Relaxed structures from a DFT study of these cases:
- a 2-atom Ag cluster on bare MgO(100)
- a single Ag adatom on bare MgO(100)
- a 3-atom Ag cluster on bare MgO(100)
- a 4-atom Ag cluster on bare MgO(100)
- a 5-atom Ag cluster on bare MgO(100)
- a 6-atom Ag cluster on bare MgO(100)

They can include metastable forms and reference structures, such as a clean host or a free molecule. Learned potentials proposed many of the starting structures, and made any amorphous part.

A slab (Ag5Mg48O48, net moment 1 μB), relaxed in r2SCAN+rVV10 with the first 32 atoms held:
101
Lattice="11.8655 0 0 0 11.8655 0 0 0 22.7" pbc="T T F"
O 1.465 1.476 2
O 4.431 1.476 2
O 7.398 1.476 2
O 10.364 1.476 2
Mg 2.948 2.96 2.04
Mg 5.915 2.96 2.04
Mg 8.881 2.96 2.04
Mg 11.847 2.96 2.04
O 1.465 4.443 2
O 4.431 4.443 2
O 7.398 4.443 2
O 10.364 4.443 2
Mg 2.948 5.926 2.04
Mg 5.915 5.926 2.04
Mg 8.881 5.926 2.04
Mg 11.847 5.926 2.04
O 1.465 7.409 2
O 4.431 7.409 2
O 7.398 7.409 2
O 10.364 7.409 2
Mg 2.948 8.892 2.04
Mg 5.915 8.892 2.04
Mg 8.881 8.892 2.04
Mg 11.847 8.892 2.04
O 1.465 10.376 2
O 4.431 10.376 2
O 7.398 10.376 2
O 10.364 10.376 2
Mg 2.948 11.859 2.04
Mg 5.915 11.859 2.04
Mg 8.881 11.859 2.04
Mg 11.847 11.859 2.04
Mg 1.462 1.475 4.122
Mg 4.432 1.475 4.116
Mg 7.401 1.474 4.122
Mg 10.363 1.475 4.122
O 2.948 2.96 4.121
O 5.912 2.96 4.123
O 8.882 2.961 4.119
O 11.848 2.96 4.121
Mg 1.459 4.443 4.116
Mg 4.431 4.443 4.119
Mg 7.404 4.443 4.117
Mg 10.364 4.443 4.121
O 2.948 5.925 4.122
O 5.912 5.926 4.123
O 8.882 5.925 4.119
O 11.847 5.926 4.121
Mg 1.462 7.41 4.122
Mg 4.432 7.41 4.116
Mg 7.401 7.412 4.122
Mg 10.363 7.411 4.122
O 2.951 8.889 4.13
O 5.909 8.888 4.133
O 8.883 8.89 4.119
O 11.849 8.892 4.121
Mg 1.462 10.376 4.123
Mg 4.434 10.375 4.124
Mg 7.401 10.376 4.122
Mg 10.362 10.376 4.124
O 2.951 11.862 4.13
O 5.909 11.863 4.133
O 8.883 11.861 4.119
O 11.849 11.86 4.121
O 1.463 1.481 6.241
O 7.404 1.486 6.228
O 10.365 1.478 6.241
Mg 2.928 2.976 6.197
Mg 5.935 2.976 6.2
Mg 8.887 2.959 6.207
Mg 11.841 2.959 6.207
O 1.46 4.443 6.238
O 4.431 4.443 6.247
O 7.403 4.443 6.236
O 10.365 4.443 6.241
Mg 2.928 5.909 6.197
Mg 5.935 5.909 6.2
Mg 8.887 5.927 6.207
Mg 11.841 5.927 6.207
O 1.463 7.405 6.241
O 7.404 7.4 6.228
O 10.365 7.408 6.241
Mg 2.92 8.895 6.222
Mg 5.953 8.897 6.243
Mg 8.888 8.894 6.22
Mg 11.84 8.893 6.211
O 1.458 10.376 6.238
O 4.422 10.375 6.236
O 7.412 10.375 6.21
O 10.368 10.376 6.238
Mg 2.92 11.857 6.222
Mg 5.953 11.854 6.243
Mg 8.888 11.857 6.219
Mg 11.841 11.859 6.211
O 4.417 1.506 6.254
O 4.417 7.38 6.254
Ag 4.711 1.189 8.661
Ag 4.711 7.696 8.661
Ag 4.638 10.375 8.818
Ag 6.937 9.012 9.351
Ag 6.937 11.738 9.352

A slab (Ag5Mg48O48, net moment 1 μB), relaxed in r2SCAN+rVV10 with the first 32 atoms held:
101
Lattice="11.8655 0 0 0 11.8655 0 0 0 22.7" pbc="T T F"
O 1.465 1.476 2
O 4.431 1.476 2
O 7.398 1.476 2
O 10.364 1.476 2
Mg 2.948 2.96 2.04
Mg 5.915 2.96 2.04
Mg 8.881 2.96 2.04
Mg 11.847 2.96 2.04
O 1.465 4.443 2
O 4.431 4.443 2
O 7.398 4.443 2
O 10.364 4.443 2
Mg 2.948 5.926 2.04
Mg 5.915 5.926 2.04
Mg 8.881 5.926 2.04
Mg 11.847 5.926 2.04
O 1.465 7.409 2
O 4.431 7.409 2
O 7.398 7.409 2
O 10.364 7.409 2
Mg 2.948 8.892 2.04
Mg 5.915 8.892 2.04
Mg 8.881 8.892 2.04
Mg 11.847 8.892 2.04
O 1.465 10.376 2
O 4.431 10.376 2
O 7.398 10.376 2
O 10.364 10.376 2
Mg 2.948 11.859 2.04
Mg 5.915 11.859 2.04
Mg 8.881 11.859 2.04
Mg 11.847 11.859 2.04
Mg 1.465 1.476 4.119
Mg 4.433 1.477 4.114
Mg 7.398 1.479 4.123
Mg 10.363 1.477 4.115
O 2.948 2.957 4.122
O 5.911 2.954 4.131
O 8.885 2.954 4.132
O 11.848 2.957 4.122
Mg 1.465 4.449 4.116
Mg 4.434 4.446 4.121
Mg 7.398 4.446 4.121
Mg 10.361 4.446 4.122
O 2.947 5.927 4.118
O 5.913 5.928 4.118
O 8.883 5.928 4.118
O 11.849 5.927 4.118
Mg 1.465 7.409 4.12
Mg 4.433 7.408 4.121
Mg 7.398 7.407 4.122
Mg 10.362 7.408 4.121
O 2.948 8.893 4.12
O 5.914 8.894 4.12
O 8.882 8.894 4.12
O 11.847 8.893 4.12
Mg 1.465 10.369 4.115
Mg 4.432 10.372 4.121
Mg 7.398 10.373 4.122
Mg 10.363 10.372 4.121
O 2.947 11.859 4.121
O 5.912 11.861 4.129
O 8.884 11.861 4.129
O 11.848 11.859 4.121
O 1.465 1.476 6.247
O 4.402 1.462 6.25
O 7.398 1.466 6.233
Mg 2.931 2.979 6.2
Mg 5.918 2.996 6.241
Mg 8.877 2.996 6.241
Mg 11.864 2.979 6.2
O 1.465 4.448 6.235
O 4.422 4.449 6.227
O 10.373 4.449 6.227
O 7.398 4.457 6.209
Mg 2.949 5.932 6.206
Mg 5.917 5.934 6.217
Mg 8.879 5.934 6.217
Mg 11.847 5.932 6.206
O 1.465 7.41 6.24
O 4.431 7.41 6.24
O 7.398 7.413 6.236
O 10.365 7.411 6.24
Mg 2.949 8.886 6.205
Mg 5.915 8.886 6.209
Mg 8.88 8.886 6.209
Mg 11.846 8.886 6.205
O 1.465 10.37 6.237
O 4.427 10.373 6.24
O 7.398 10.369 6.236
O 10.368 10.373 6.24
Mg 2.932 11.839 6.197
Mg 5.916 11.831 6.219
Mg 8.879 11.831 6.219
Mg 11.864 11.839 6.197
O 10.393 1.462 6.25
Ag 4.719 1.762 8.657
Ag 10.077 1.762 8.657
Ag 7.398 1.692 8.8
Ag 6.039 3.987 9.328
Ag 8.757 3.986 9.331

A slab (Ag5Mg48O48, net moment 1 μB), relaxed in r2SCAN+rVV10 with the first 32 atoms held:
101
Lattice="11.8655 0 0 0 11.8655 0 0 0 22.7" pbc="T T F"
O 1.465 1.476 2
O 4.431 1.476 2
O 7.398 1.476 2
O 10.364 1.476 2
Mg 2.948 2.96 2.04
Mg 5.915 2.96 2.04
Mg 8.881 2.96 2.04
Mg 11.847 2.96 2.04
O 1.465 4.443 2
O 4.431 4.443 2
O 7.398 4.443 2
O 10.364 4.443 2
Mg 2.948 5.926 2.04
Mg 5.915 5.926 2.04
Mg 8.881 5.926 2.04
Mg 11.847 5.926 2.04
O 1.465 7.409 2
O 4.431 7.409 2
O 7.398 7.409 2
O 10.364 7.409 2
Mg 2.948 8.892 2.04
Mg 5.915 8.892 2.04
Mg 8.881 8.892 2.04
Mg 11.847 8.892 2.04
O 1.465 10.376 2
O 4.431 10.376 2
O 7.398 10.376 2
O 10.364 10.376 2
Mg 2.948 11.859 2.04
Mg 5.915 11.859 2.04
Mg 8.881 11.859 2.04
Mg 11.847 11.859 2.04
Mg 1.467 1.476 4.115
Mg 4.431 1.476 4.119
Mg 7.396 1.476 4.115
Mg 10.364 1.476 4.117
O 2.948 2.958 4.121
O 5.915 2.958 4.121
O 8.88 2.954 4.131
O 11.848 2.954 4.131
Mg 1.466 4.446 4.12
Mg 4.431 4.447 4.116
Mg 7.397 4.446 4.12
Mg 10.364 4.445 4.123
O 2.948 5.926 4.118
O 5.915 5.926 4.118
O 8.881 5.925 4.12
O 11.847 5.925 4.12
Mg 1.465 7.409 4.12
Mg 4.431 7.409 4.12
Mg 7.398 7.409 4.121
Mg 10.364 7.409 4.121
O 2.948 8.892 4.118
O 5.915 8.892 4.118
O 8.881 8.893 4.12
O 11.847 8.893 4.12
Mg 1.466 10.373 4.12
Mg 4.431 10.371 4.116
Mg 7.397 10.373 4.12
Mg 10.364 10.374 4.122
O 2.948 11.86 4.121
O 5.915 11.86 4.121
O 8.88 11.864 4.131
O 11.848 11.864 4.131
O 1.488 1.477 6.241
O 4.431 1.476 6.237
O 7.375 1.477 6.24
O 10.364 1.476 6.239
Mg 2.966 2.978 6.202
Mg 5.896 2.978 6.202
Mg 8.872 2.995 6.223
Mg 11.856 2.995 6.223
O 1.471 4.446 6.231
O 4.431 4.449 6.232
O 7.392 4.446 6.231
O 10.364 4.447 6.235
Mg 2.948 5.931 6.204
Mg 5.914 5.931 6.204
Mg 8.88 5.933 6.208
Mg 11.848 5.933 6.208
O 1.465 7.409 6.237
O 4.431 7.409 6.237
O 7.397 7.409 6.237
O 10.364 7.409 6.238
Mg 2.948 8.887 6.204
Mg 5.914 8.887 6.204
Mg 8.88 8.885 6.208
Mg 11.848 8.885 6.208
O 1.471 10.372 6.231
O 4.431 10.369 6.232
O 7.392 10.372 6.231
O 10.364 10.371 6.235
Mg 2.966 11.841 6.202
Mg 5.896 11.841 6.202
Mg 8.872 11.823 6.223
Mg 11.856 11.823 6.223
Ag 10.364 1.471 8.631
Ag 1.201 1.465 8.652
Ag 7.662 1.467 8.652
Ag 9.008 1.415 10.954
Ag 11.72 1.409 10.954

A slab (Ag5Mg48O48, net moment 1 μB), relaxed in PBEsol with the first 32 atoms held:
101
Lattice="11.8655 0 0 0 11.8655 0 0 0 22.7" pbc="T T F"
O 1.465 1.476 2
O 4.431 1.476 2
O 7.398 1.476 2
O 10.364 1.476 2
Mg 2.948 2.96 2.04
Mg 5.915 2.96 2.04
Mg 8.881 2.96 2.04
Mg 11.847 2.96 2.04
O 1.465 4.443 2
O 4.431 4.443 2
O 7.398 4.443 2
O 10.364 4.443 2
Mg 2.948 5.926 2.04
Mg 5.915 5.926 2.04
Mg 8.881 5.926 2.04
Mg 11.847 5.926 2.04
O 1.465 7.409 2
O 4.431 7.409 2
O 7.398 7.409 2
O 10.364 7.409 2
Mg 2.948 8.892 2.04
Mg 5.915 8.892 2.04
Mg 8.881 8.892 2.04
Mg 11.847 8.892 2.04
O 1.465 10.376 2
O 4.431 10.376 2
O 7.398 10.376 2
O 10.364 10.376 2
Mg 2.948 11.859 2.04
Mg 5.915 11.859 2.04
Mg 8.881 11.859 2.04
Mg 11.847 11.859 2.04
Mg 1.467 1.478 4.134
Mg 4.43 1.477 4.134
Mg 7.397 1.478 4.131
Mg 10.367 1.479 4.13
O 8.876 2.946 4.141
O 2.95 2.96 4.133
O 5.915 2.954 4.135
O 11.851 2.954 4.134
Mg 1.466 4.443 4.132
Mg 4.429 4.445 4.135
Mg 7.396 4.444 4.131
Mg 10.365 4.443 4.128
O 2.947 5.926 4.133
O 5.911 5.928 4.128
O 8.882 5.936 4.135
O 11.848 5.935 4.139
Mg 1.465 7.407 4.138
Mg 4.431 7.409 4.133
Mg 7.397 7.408 4.137
Mg 10.364 7.406 4.129
O 2.948 8.893 4.132
O 5.915 8.895 4.132
O 8.886 8.892 4.143
O 11.842 8.889 4.142
Mg 1.468 10.374 4.132
Mg 4.43 10.374 4.133
Mg 7.397 10.376 4.138
Mg 10.364 10.375 4.141
O 2.95 11.857 4.131
O 5.918 11.861 4.138
O 8.88 11.863 4.149
O 11.845 11.856 4.135
Mg 2.952 2.956 6.235
Mg 5.896 2.976 6.232
O 7.377 4.448 6.233
O 10.364 4.444 6.183
Mg 2.954 5.931 6.233
Mg 5.909 5.93 6.23
Mg -0.001 8.904 6.237
Mg 2.951 8.891 6.228
Mg 5.91 8.889 6.229
Mg 8.864 8.902 6.24
Mg 0.003 11.848 6.23
Mg 5.896 11.846 6.231
Mg 2.95 11.859 6.227
O 1.473 1.47 6.255
O 4.431 1.475 6.27
O 7.378 1.461 6.308
O 10.377 1.452 6.283
Mg 0.006 2.972 6.252
Mg 8.885 2.998 6.258
O 1.483 4.444 6.267
O 4.427 4.446 6.265
Mg -0.001 5.908 6.256
Mg 8.855 5.906 6.252
O 1.468 7.414 6.265
O 4.431 7.411 6.266
O 7.394 7.414 6.262
O 10.364 7.433 6.33
O 1.471 10.374 6.267
O 4.429 10.373 6.268
O 7.393 10.376 6.274
O 10.367 10.374 6.277
Mg 8.88 11.84 6.252
Ag 10.428 2.073 8.69
Ag 7.743 2.155 8.732
Ag 10.33 6.621 8.66
Ag 11.804 4.405 9.035
Ag 9.127 4.337 9.366

A slab (Ag5Mg48O48, net moment 1 μB), relaxed in rev-vdW-DF2 with the first 32 atoms held:
101
Lattice="11.8655 0 0 0 11.8655 0 0 0 22.7" pbc="T T F"
O 1.465 1.476 2
O 4.431 1.476 2
O 7.398 1.476 2
O 10.364 1.476 2
Mg 2.948 2.96 2.04
Mg 5.915 2.96 2.04
Mg 8.881 2.96 2.04
Mg 11.847 2.96 2.04
O 1.465 4.443 2
O 4.431 4.443 2
O 7.398 4.443 2
O 10.364 4.443 2
Mg 2.948 5.926 2.04
Mg 5.915 5.926 2.04
Mg 8.881 5.926 2.04
Mg 11.847 5.926 2.04
O 1.465 7.409 2
O 4.431 7.409 2
O 7.398 7.409 2
O 10.364 7.409 2
Mg 2.948 8.892 2.04
Mg 5.915 8.892 2.04
Mg 8.881 8.892 2.04
Mg 11.847 8.892 2.04
O 1.465 10.376 2
O 4.431 10.376 2
O 7.398 10.376 2
O 10.364 10.376 2
Mg 2.948 11.859 2.04
Mg 5.915 11.859 2.04
Mg 8.881 11.859 2.04
Mg 11.847 11.859 2.04
Mg 7.398 1.478 4.147
Mg 10.366 1.48 4.146
O 11.85 2.955 4.15
Mg 1.465 4.443 4.148
Mg 10.364 4.443 4.15
O 5.912 5.928 4.147
Mg 4.431 7.409 4.15
Mg 10.364 7.406 4.144
O 2.948 8.893 4.149
O 5.915 8.894 4.15
Mg 1.468 10.375 4.148
Mg 4.431 10.374 4.15
O 2.95 11.857 4.149
Mg 1.466 1.478 4.151
Mg 4.43 1.477 4.151
O 8.877 2.949 4.154
O 2.949 2.96 4.15
O 5.914 2.956 4.152
Mg 4.43 4.444 4.152
Mg 7.397 4.444 4.15
O 2.948 5.926 4.15
O 8.882 5.935 4.151
O 11.848 5.933 4.154
Mg 1.465 7.407 4.154
Mg 7.397 7.408 4.153
O 8.885 8.892 4.157
O 11.843 8.891 4.156
Mg 7.397 10.376 4.153
Mg 10.364 10.376 4.156
O 5.917 11.86 4.153
O 8.88 11.861 4.162
O 11.845 11.857 4.152
O 10.362 4.443 6.225
O 1.47 1.472 6.287
O 4.431 1.475 6.298
O 7.384 1.464 6.325
O 10.373 1.459 6.311
Mg 0 2.97 6.284
Mg 2.951 2.956 6.272
Mg 5.9 2.973 6.269
Mg 8.883 2.989 6.294
O 1.478 4.444 6.296
O 4.428 4.445 6.297
O 7.384 4.447 6.269
Mg 2.953 5.93 6.27
Mg 5.911 5.929 6.268
Mg 8.862 5.91 6.286
Mg 11.861 5.911 6.288
O 1.466 7.412 6.294
O 4.431 7.411 6.297
O 7.396 7.413 6.293
O 10.364 7.428 6.343
Mg 2.951 8.891 6.266
Mg 5.911 8.889 6.267
Mg 8.867 8.901 6.273
Mg 11.862 8.903 6.27
O 1.47 10.375 6.297
O 4.43 10.374 6.298
O 7.394 10.376 6.302
O 10.366 10.374 6.305
Mg -0.001 11.85 6.265
Mg 5.9 11.848 6.266
Mg 8.88 11.842 6.282
Mg 2.949 11.859 6.266
Ag 10.467 2.047 8.825
Ag 10.365 6.673 8.792
Ag 7.738 2.131 8.875
Ag 0.002 4.417 9.146
Ag 9.132 4.36 9.463

A slab (Ag5Mg48O48, net moment 1 μB), relaxed in PBEsol with the first 32 atoms held:
101
Lattice="11.8655 0 0 0 11.8655 0 0 0 22.7" pbc="T T F"
O 1.465 1.476 2
O 4.431 1.476 2
O 7.398 1.476 2
O 10.364 1.476 2
Mg 2.948 2.96 2.04
Mg 5.915 2.96 2.04
Mg 8.881 2.96 2.04
Mg 11.847 2.96 2.04
O 1.465 4.443 2
O 4.431 4.443 2
O 7.398 4.443 2
O 10.364 4.443 2
Mg 2.948 5.926 2.04
Mg 5.915 5.926 2.04
Mg 8.881 5.926 2.04
Mg 11.847 5.926 2.04
O 1.465 7.409 2
O 4.431 7.409 2
O 7.398 7.409 2
O 10.364 7.409 2
Mg 2.948 8.892 2.04
Mg 5.915 8.892 2.04
Mg 8.881 8.892 2.04
Mg 11.847 8.892 2.04
O 1.465 10.376 2
O 4.431 10.376 2
O 7.398 10.376 2
O 10.364 10.376 2
Mg 2.948 11.859 2.04
Mg 5.915 11.859 2.04
Mg 8.881 11.859 2.04
Mg 11.847 11.859 2.04
O 8.88 -0.001 4.148
O 11.848 -0.001 4.148
Mg 1.467 1.476 4.126
Mg 4.431 1.476 4.135
Mg 7.396 1.476 4.126
Mg 10.364 1.476 4.13
O 2.947 2.958 4.135
O 5.915 2.958 4.135
O 8.88 2.954 4.148
O 11.848 2.954 4.148
Mg 1.466 4.446 4.136
Mg 4.431 4.448 4.13
Mg 7.397 4.446 4.136
Mg 10.364 4.445 4.139
O 2.949 5.927 4.131
O 5.914 5.927 4.131
O 8.881 5.925 4.133
O 11.847 5.925 4.132
Mg 1.465 7.409 4.134
Mg 4.431 7.409 4.133
Mg 7.398 7.409 4.134
Mg 10.364 7.409 4.135
O 2.949 8.892 4.131
O 5.914 8.892 4.13
O 8.881 8.893 4.132
O 11.847 8.893 4.132
Mg 1.466 10.373 4.136
Mg 4.431 10.37 4.13
Mg 7.397 10.373 4.136
Mg 10.364 10.374 4.139
O 2.947 11.86 4.136
O 5.915 11.86 4.135
Mg 2.968 2.98 6.232
Mg 5.895 2.98 6.232
Mg 2.949 5.932 6.229
Mg 5.914 5.932 6.229
Mg 8.88 5.934 6.233
Mg 11.848 5.934 6.232
Mg 2.949 8.886 6.229
Mg 5.914 8.886 6.229
Mg 8.88 8.884 6.232
Mg 11.848 8.884 6.232
Mg 2.968 11.838 6.232
Mg 5.895 11.838 6.232
O 1.493 1.477 6.278
O 4.431 1.476 6.267
O 7.369 1.477 6.277
O 10.364 1.477 6.274
Mg 8.872 2.999 6.258
Mg 11.856 2.999 6.258
O 1.472 4.449 6.26
O 7.391 4.449 6.26
O 4.431 4.451 6.262
O 10.364 4.451 6.264
O 1.465 7.409 6.265
O 4.431 7.409 6.266
O 7.397 7.409 6.265
O 10.364 7.409 6.265
O 1.472 10.369 6.26
O 4.431 10.367 6.262
O 7.391 10.369 6.26
O 10.364 10.367 6.263
Mg 8.872 11.819 6.258
Mg 11.856 11.819 6.258
Ag 1.189 1.467 8.646
Ag 7.675 1.468 8.645
Ag 10.365 1.468 8.631
Ag 9.015 1.437 10.938
Ag 11.714 1.438 10.939

A slab (Ag5Mg48O48, net moment 1 μB), relaxed in rev-vdW-DF2 with the first 32 atoms held:
101
Lattice="11.8655 0 0 0 11.8655 0 0 0 22.7" pbc="T T F"
O 1.465 1.476 2
O 4.431 1.476 2
O 7.398 1.476 2
O 10.364 1.476 2
Mg 2.948 2.96 2.04
Mg 5.915 2.96 2.04
Mg 8.881 2.96 2.04
Mg 11.847 2.96 2.04
O 1.465 4.443 2
O 4.431 4.443 2
O 7.398 4.443 2
O 10.364 4.443 2
Mg 2.948 5.926 2.04
Mg 5.915 5.926 2.04
Mg 8.881 5.926 2.04
Mg 11.847 5.926 2.04
O 1.465 7.409 2
O 4.431 7.409 2
O 7.398 7.409 2
O 10.364 7.409 2
Mg 2.948 8.892 2.04
Mg 5.915 8.892 2.04
Mg 8.881 8.892 2.04
Mg 11.847 8.892 2.04
O 1.465 10.376 2
O 4.431 10.376 2
O 7.398 10.376 2
O 10.364 10.376 2
Mg 2.948 11.859 2.04
Mg 5.915 11.859 2.04
Mg 8.881 11.859 2.04
Mg 11.847 11.859 2.04
Mg 1.466 1.476 4.143
Mg 7.396 1.476 4.143
Mg 10.364 1.476 4.15
Mg 4.431 4.447 4.147
O 2.948 5.927 4.148
O 5.914 5.927 4.148
Mg 4.431 7.409 4.15
O 2.948 8.891 4.148
O 5.914 8.891 4.148
O 11.847 8.893 4.15
Mg 4.431 10.371 4.146
Mg 4.431 1.476 4.15
O 2.948 2.959 4.15
O 5.915 2.959 4.15
O 8.881 2.955 4.162
O 11.847 2.955 4.162
Mg 1.466 4.445 4.152
Mg 7.397 4.445 4.152
Mg 10.364 4.444 4.155
O 8.881 5.926 4.15
O 11.847 5.926 4.15
Mg 1.465 7.409 4.151
Mg 7.398 7.409 4.151
Mg 10.364 7.409 4.152
O 8.881 8.893 4.15
Mg 1.466 10.373 4.152
Mg 7.397 10.373 4.152
Mg 10.364 10.374 4.155
O 2.948 11.859 4.151
O 5.915 11.859 4.151
O 8.881 11.863 4.162
O 11.847 11.863 4.162
O 1.486 1.477 6.295
O 4.431 1.476 6.293
O 7.376 1.477 6.295
O 10.364 1.476 6.311
Mg 2.966 2.977 6.267
Mg 5.897 2.977 6.267
Mg 8.871 2.994 6.289
Mg 11.857 2.994 6.289
O 1.471 4.448 6.289
O 4.431 4.449 6.291
O 7.392 4.448 6.289
O 10.364 4.448 6.296
Mg 2.949 5.931 6.267
Mg 5.914 5.931 6.267
Mg 8.88 5.933 6.271
Mg 11.848 5.933 6.271
O 1.465 7.409 6.296
O 4.431 7.409 6.295
O 7.397 7.409 6.296
O 10.364 7.409 6.296
Mg 2.949 8.887 6.267
Mg 5.914 8.888 6.267
Mg 8.88 8.886 6.271
Mg 11.848 8.886 6.271
O 1.471 10.37 6.289
O 4.431 10.369 6.291
O 7.392 10.37 6.289
O 10.364 10.371 6.296
Mg 2.966 11.841 6.266
Mg 5.897 11.842 6.266
Mg 8.871 11.824 6.289
Mg 11.857 11.824 6.289
Ag 10.364 1.466 8.742
Ag 1.228 1.465 8.762
Ag 7.634 1.468 8.762
Ag 8.996 1.415 11.099
Ag 11.732 1.413 11.099

A slab (Ag6Mg48O48), relaxed in r2SCAN+rVV10 with the first 32 atoms held:
102
Lattice="11.8655 0 0 0 11.8655 0 0 0 22.7" pbc="T T F"
O 1.465 1.476 2
O 4.431 1.476 2
O 7.398 1.476 2
O 10.364 1.476 2
Mg 2.948 2.96 2.04
Mg 5.915 2.96 2.04
Mg 8.881 2.96 2.04
Mg 11.847 2.96 2.04
O 1.465 4.443 2
O 4.431 4.443 2
O 7.398 4.443 2
O 10.364 4.443 2
Mg 2.948 5.926 2.04
Mg 5.915 5.926 2.04
Mg 8.881 5.926 2.04
Mg 11.847 5.926 2.04
O 1.465 7.409 2
O 4.431 7.409 2
O 7.398 7.409 2
O 10.364 7.409 2
Mg 2.948 8.892 2.04
Mg 5.915 8.892 2.04
Mg 8.881 8.892 2.04
Mg 11.847 8.892 2.04
O 1.465 10.376 2
O 4.431 10.376 2
O 7.398 10.376 2
O 10.364 10.376 2
Mg 2.948 11.859 2.04
Mg 5.915 11.859 2.04
Mg 8.881 11.859 2.04
Mg 11.847 11.859 2.04
Mg 1.465 1.473 4.111
Mg 4.436 1.474 4.118
Mg 7.399 1.476 4.122
Mg 10.365 1.477 4.127
O 2.953 2.955 4.116
O 5.914 2.963 4.124
O 8.882 2.962 4.127
O 11.842 2.954 4.127
Mg 1.463 4.441 4.113
Mg 4.434 4.445 4.115
Mg 7.396 4.443 4.126
Mg 10.361 4.443 4.111
O 2.951 5.929 4.122
O 5.912 5.924 4.124
O 8.878 5.925 4.119
O 11.843 5.931 4.117
Mg 1.467 7.412 4.115
Mg 4.431 7.409 4.123
Mg 7.395 7.412 4.118
Mg 10.361 7.413 4.119
O 2.946 8.89 4.124
O 5.915 8.892 4.117
O 8.879 8.895 4.117
O 11.851 8.892 4.124
Mg 1.465 10.374 4.126
Mg 4.434 10.373 4.117
Mg 7.399 10.376 4.12
Mg 10.364 10.376 4.122
O 2.948 11.856 4.119
O 5.918 11.857 4.117
O 8.883 11.86 4.121
O 11.85 11.86 4.127
O 1.476 1.45 6.244
O 4.439 1.469 6.217
O 7.399 1.474 6.241
O 10.361 1.473 6.245
Mg 2.963 2.964 6.193
Mg 5.92 2.95 6.216
Mg 8.865 2.951 6.222
Mg 11.851 2.962 6.235
O 1.459 4.437 6.16
O 7.394 4.446 6.244
O 10.338 4.454 6.245
Mg 2.947 5.926 6.215
Mg 5.918 5.936 6.212
Mg 8.861 5.948 6.199
Mg 11.853 5.941 6.194
O 4.433 7.411 6.235
O 7.394 7.415 6.235
O 10.357 7.417 6.218
Mg 2.958 8.896 6.212
Mg 5.916 8.894 6.203
Mg 8.879 8.896 6.203
Mg 11.838 8.898 6.215
O 1.468 10.371 6.244
O 4.437 10.371 6.235
O 7.398 10.376 6.236
O 10.361 10.377 6.241
Mg 2.97 11.839 6.198
Mg 11.839 11.843 6.221
Mg 5.918 11.857 6.203
Mg 8.877 11.855 6.207
O 4.441 4.446 6.268
O 1.468 7.419 6.266
Ag 1.834 1.904 8.633
Ag 10.799 4.804 8.632
Ag 3.318 4.259 8.778
Ag 1.283 6.294 8.788
Ag 11.042 2.148 9.193
Ag 1.003 3.973 10.079

A slab (Ag6Mg48O48), relaxed in r2SCAN+rVV10 with the first 32 atoms held:
102
Lattice="11.8655 0 0 0 11.8655 0 0 0 22.7" pbc="T T F"
O 1.465 1.476 2
O 4.431 1.476 2
O 7.398 1.476 2
O 10.364 1.476 2
Mg 2.948 2.96 2.04
Mg 5.915 2.96 2.04
Mg 8.881 2.96 2.04
Mg 11.847 2.96 2.04
O 1.465 4.443 2
O 4.431 4.443 2
O 7.398 4.443 2
O 10.364 4.443 2
Mg 2.948 5.926 2.04
Mg 5.915 5.926 2.04
Mg 8.881 5.926 2.04
Mg 11.847 5.926 2.04
O 1.465 7.409 2
O 4.431 7.409 2
O 7.398 7.409 2
O 10.364 7.409 2
Mg 2.948 8.892 2.04
Mg 5.915 8.892 2.04
Mg 8.881 8.892 2.04
Mg 11.847 8.892 2.04
O 1.465 10.376 2
O 4.431 10.376 2
O 7.398 10.376 2
O 10.364 10.376 2
Mg 2.948 11.859 2.04
Mg 5.915 11.859 2.04
Mg 8.881 11.859 2.04
Mg 11.847 11.859 2.04
Mg 1.467 1.47 4.109
Mg 4.436 1.474 4.121
Mg 7.399 1.473 4.122
Mg 10.36 1.472 4.119
O 2.944 2.962 4.129
O 5.913 2.958 4.121
O 8.88 2.964 4.121
O 11.854 2.967 4.132
Mg 1.466 4.443 4.12
Mg 4.435 4.444 4.121
Mg 7.396 4.442 4.121
Mg 10.358 4.445 4.11
O 2.945 5.923 4.125
O 5.912 5.928 4.118
O 8.881 5.929 4.117
O 11.849 5.922 4.129
Mg 1.466 7.413 4.121
Mg 4.433 7.411 4.119
Mg 7.394 7.414 4.117
Mg 10.362 7.414 4.122
O 2.95 8.89 4.118
O 5.915 8.893 4.118
O 8.88 8.892 4.12
O 11.846 8.89 4.121
Mg 1.464 10.374 4.12
Mg 4.436 10.372 4.116
Mg 7.4 10.378 4.124
Mg 10.361 10.377 4.122
O 2.951 11.859 4.117
O 5.915 11.858 4.12
O 8.879 11.857 4.122
O 11.851 11.858 4.122
O 1.493 1.466 6.228
O 4.436 1.472 6.24
O 7.388 1.472 6.24
O 10.365 1.477 6.182
Mg 8.853 2.939 6.225
Mg 11.824 2.936 6.216
Mg 2.985 2.958 6.214
Mg 5.919 2.961 6.213
O 4.432 4.446 6.24
O 7.391 4.449 6.223
O 10.354 4.471 6.228
Mg 2.965 5.944 6.205
Mg 5.914 5.928 6.205
Mg 8.852 5.949 6.193
Mg 11.846 5.962 6.214
O 1.468 7.41 6.24
O 4.433 7.411 6.236
O 7.392 7.414 6.233
O 10.36 7.413 6.24
Mg 2.95 8.892 6.205
Mg 5.916 8.894 6.204
Mg 8.876 8.897 6.209
Mg 11.849 8.896 6.213
O 1.471 10.369 6.223
O 4.436 10.37 6.233
O 7.397 10.375 6.238
O 10.36 10.366 6.24
Mg 2.971 11.831 6.193
Mg 11.827 11.831 6.225
Mg 5.919 11.854 6.209
Mg 8.882 11.86 6.232
O 1.476 4.454 6.276
Ag 1.251 1.278 8.597
Ag 10.165 4.229 8.597
Ag 1.061 4.038 8.716
Ag 8.848 1.903 9.132
Ag 10.791 11.825 9.133
Ag 11.312 2.425 10.159
